Relaxed surfaces of GaO3Zn3N (P3m1)

Miller indices refer to the conventional cell with roughly a = 3.2 Å, c = 10.5 Å. A slab's termination, or an adsorbate's site, needn't be the most stable one. Unless it was free, the lattice is the bulk crystal's, which may come from another functional.

A (10-10) slab (4 Ga, 4 N, 12 O and 12 Zn atoms), relaxed in r2SCAN with the first 16 atoms held:
32
Lattice="3.2114 0 0 0 10.4616 0 0 0 23.2106" pbc="T T F"
O 0 1.944 9.751
Zn 0 5.273 9.751
O 0 7.218 9.751
Ga 0 10.456 9.751
Zn 1.606 2.634 10.678
O 1.606 4.58 10.678
Zn 1.606 7.935 10.678
N 1.606 9.948 10.678
O 1.606 1.944 12.532
Zn 1.606 5.273 12.532
O 1.606 7.218 12.532
Ga 1.606 10.456 12.532
Zn 0 2.634 13.459
O 0 4.58 13.459
Zn 0 7.935 13.459
N 0 9.948 13.459
O 1.606 1.955 6.973
O 1.606 7.276 6.961
Zn 1.606 5.471 7.245
Ga 1.606 0.182 7.252
Zn 0 2.653 7.837
O 0 4.584 7.826
Zn 0 7.9 7.831
N 0 9.918 7.838
O 0 1.929 15.321
O 0 7.176 15.328
Ga 0 10.43 15.406
Zn 0 5.23 15.454
Zn 1.606 2.724 16.022
Zn 1.606 8.084 15.976
O 1.606 4.544 16.235
N 1.606 9.945 16.201

A (11-20) slab (7 Ga, 7 N, 21 O and 21 Zn atoms), relaxed in r2SCAN:
56
Lattice="5.5623 0 0 0 10.4616 0 0 0 23.5743" pbc="T T F"
N 0.957 9.954 6.945
O 4.591 1.892 6.963
O 0.976 4.515 6.952
O 4.638 7.2 6.976
Zn 0.737 2.693 7.124
Ga 4.826 0.104 7.247
Zn 4.898 5.391 7.19
Zn 0.741 8.081 7.157
Zn 3.665 2.633 8.518
Zn 1.905 5.245 8.503
O 1.829 7.192 8.549
Zn 3.674 7.903 8.517
Ga 1.849 10.448 8.544
O 1.83 1.935 8.566
O 3.754 4.569 8.557
N 3.683 9.915 8.593
O 4.611 1.93 10.164
Zn 0.907 2.63 10.19
O 0.957 4.574 10.163
Zn 4.661 5.264 10.196
O 4.617 7.209 10.172
Zn 0.916 7.917 10.182
N 0.922 9.937 10.182
Ga 4.63 10.439 10.208
O 1.841 1.935 11.787
Zn 3.701 2.616 11.787
O 3.725 4.563 11.787
Zn 1.864 5.255 11.787
O 1.84 7.203 11.787
Zn 3.7 7.909 11.787
N 3.688 9.927 11.787
Ga 1.838 10.443 11.787
O 4.611 1.93 13.41
Zn 0.907 2.63 13.384
O 0.957 4.574 13.411
Zn 4.661 5.264 13.379
O 4.617 7.209 13.402
Zn 0.916 7.917 13.392
N 0.922 9.937 13.392
Ga 4.63 10.439 13.367
O 1.83 1.935 15.008
O 3.754 4.569 15.018
O 1.829 7.192 15.025
N 3.683 9.915 14.981
Ga 1.849 10.448 15.03
Zn 3.665 2.633 15.056
Zn 1.905 5.245 15.071
Zn 3.674 7.903 15.058
Ga 4.826 0.104 16.327
Zn 4.898 5.391 16.384
Zn 0.741 8.081 16.417
Zn 0.737 2.693 16.45
O 4.591 1.892 16.611
O 0.976 4.515 16.622
O 4.638 7.2 16.599
N 0.957 9.954 16.629

A (01-11) slab (8 Ga, 8 N, 24 O and 24 Zn atoms), relaxed in r2SCAN with the first 24 atoms held:
64
Lattice="6.4228 0 0 -1.6057 10.825 0 0 0 24.6913" pbc="T T F"
Zn 1.606 8.859 10.37
Zn 4.817 8.859 10.37
O 0 2.832 11.013
O 3.211 2.832 11.013
O 1.606 5.617 11.232
O 4.817 5.617 11.232
Ga 0 0.947 11.514
Ga 3.211 0.947 11.514
Zn 1.606 3.737 11.732
Zn 4.817 3.737 11.732
O 1.606 8.643 12.346
O 4.817 8.643 12.346
N 1.606 0.694 12.54
N 4.817 0.694 12.54
Zn 1.606 6.763 12.845
Zn 4.817 6.763 12.845
Zn 0 9.574 13.058
Zn 3.211 9.574 13.058
O 1.606 3.546 13.701
O 4.817 3.546 13.701
O 0 6.331 13.92
O 3.211 6.331 13.92
Ga 1.606 1.661 14.202
Ga 4.817 1.661 14.202
O 1.607 7.295 7.048
N -0.985 9.772 7.547
N 4.199 9.766 7.549
Zn -0.129 7.919 7.565
Zn 3.348 7.913 7.562
Zn 4.815 5.867 7.718
Zn 1.615 5.572 7.773
O 1.591 2.097 8.378
O 4.829 2.066 8.358
O -0.037 4.918 8.516
O 3.254 4.894 8.518
Ga 1.535 0.326 8.871
Ga 4.884 0.307 8.872
Zn -0.019 2.997 8.926
Zn 3.227 2.954 8.915
O -0.004 7.929 9.654
O 3.215 7.926 9.654
N 1.602 10.763 9.781
N 4.817 10.787 9.962
Zn -0.004 6.061 10.187
Zn 3.216 6.053 10.181
Zn 0.006 4.439 14.38
Zn 3.21 4.467 14.365
N -0.019 1.447 15.118
O 0.043 9.363 15.097
N 3.201 1.373 15.24
O 3.368 9.409 15.173
Zn 1.686 10.255 15.479
Zn 0.034 7.48 15.635
Zn 3.276 7.498 15.639
Zn -1.415 10.405 15.981
O 3.246 4.118 16.451
O 1.655 6.948 16.532
O 0.071 4.026 16.625
O 4.866 6.917 16.559
Ga 3.712 2.27 16.837
Zn 1.628 5.144 16.782
Zn 4.897 5.116 16.808
Ga -0.156 2.067 16.927
O 0.705 0.656 17.608

A (11-21) slab (14 Ga, 14 N, 42 O and 42 Zn atoms), relaxed in r2SCAN with the first 42 atoms held:
112
Lattice="10.9434 0 0 -2.8272 10.7594 0 0 0 25.0499" pbc="T T F"
Zn 4.099 2.036 10.545
Zn 2.685 7.415 10.545
O 5.958 2.524 10.84
O 4.545 7.904 10.84
Zn 7.114 0.911 10.948
Zn 5.7 6.291 10.948
N 9.039 1.417 11.254
Ga 9.053 3.337 11.331
N 7.625 6.796 11.254
Ga 7.639 8.717 11.331
O -0.026 3.827 11.627
O -1.44 9.207 11.627
Zn 1.105 2.207 11.731
Zn -0.309 7.587 11.731
O 2.964 2.696 12.026
O 1.551 8.076 12.026
Zn 3.156 4.663 12.132
Zn 1.743 10.043 12.132
O 5.016 5.152 12.427
O 3.602 10.532 12.427
Zn 6.172 3.539 12.535
Zn 4.758 8.918 12.535
N 8.096 4.044 12.841
N 6.683 9.424 12.841
Ga 9.524 0.586 12.918
Ga 8.11 5.965 12.918
O 0.445 1.075 13.214
O -0.969 6.455 13.214
Zn 0.162 4.835 13.319
Zn -1.251 10.215 13.319
O 2.022 5.324 13.614
O 0.608 10.704 13.614
Zn 3.627 1.912 13.719
Zn 2.214 7.291 13.719
O 5.487 2.4 14.014
O 4.073 7.78 14.014
Zn 6.643 0.787 14.123
Zn 5.229 6.167 14.123
N 8.567 1.293 14.428
N 7.154 6.672 14.428
Ga 8.582 3.213 14.505
Ga 7.168 8.593 14.505
O 4.579 0.156 7.133
Zn 0.229 10.086 7.411
O 2.375 5.878 7.499
Zn 4.738 1.982 7.615
Zn 3.409 7.422 7.579
O 5.108 8.047 7.637
O 6.447 2.651 7.679
Zn 7.716 1.275 7.957
N 9.596 1.544 8.046
Zn 6.277 6.572 8.006
N 8.152 6.878 8.028
O -1.189 9.603 8.323
Zn 0.888 6.648 8.435
Ga 8.197 8.653 8.402
Ga 9.637 3.324 8.46
O 0.387 4.03 8.508
Zn 1.525 2.535 8.728
O 3.402 2.828 8.723
Zn 3.49 4.851 8.777
O 2.019 8.26 8.795
Zn 2.356 10.153 8.978
O 5.376 5.279 9.152
O 4.163 10.687 9.203
Zn 6.595 3.709 9.332
Zn 5.25 9.041 9.338
Ga 10.012 0.721 9.719
N 8.519 4.208 9.668
Ga 8.64 6.123 9.716
N 7.156 9.565 9.659
O -0.408 6.592 9.911
O 0.946 1.22 10.008
Zn -0.776 10.338 10.18
O 3.923 0.077 10.349
Zn 0.656 4.94 10.276
O 2.508 5.449 10.421
O -0.523 3.699 14.771
O -1.92 9.076 14.844
Zn 0.619 2.131 14.968
Zn -0.807 7.411 15.039
O 2.508 2.562 15.196
O 1.076 7.928 15.192
Zn 2.671 4.519 15.397
Zn 1.224 9.867 15.39
O 4.541 5.065 15.638
O 3.102 10.421 15.605
Zn 5.664 3.454 15.792
Zn 4.224 8.795 15.768
Ga 9.045 0.379 15.993
N 7.59 3.945 16.023
N 6.144 9.265 15.96
Ga 7.74 5.9 16.182
O -0.076 0.918 16.264
O -1.375 6.169 16.356
Zn 3.377 1.584 16.666
Zn 1.908 6.935 16.69
Zn -1.748 10.116 16.657
Zn -0.288 4.596 16.774
O 1.521 5.129 16.785
O 0.073 10.549 16.763
Zn 4.953 6.379 17.106
Zn 6.321 0.829 17.154
O 5.043 2.22 17.163
O 3.548 7.648 17.165
Ga 8.352 2.934 17.395
N 8.172 1.084 17.588
N 6.758 6.686 17.612
Ga 6.941 8.51 17.552
O 10.039 3.168 18.006
Zn 10.181 1.067 18.19
O 7.958 9.866 18.237
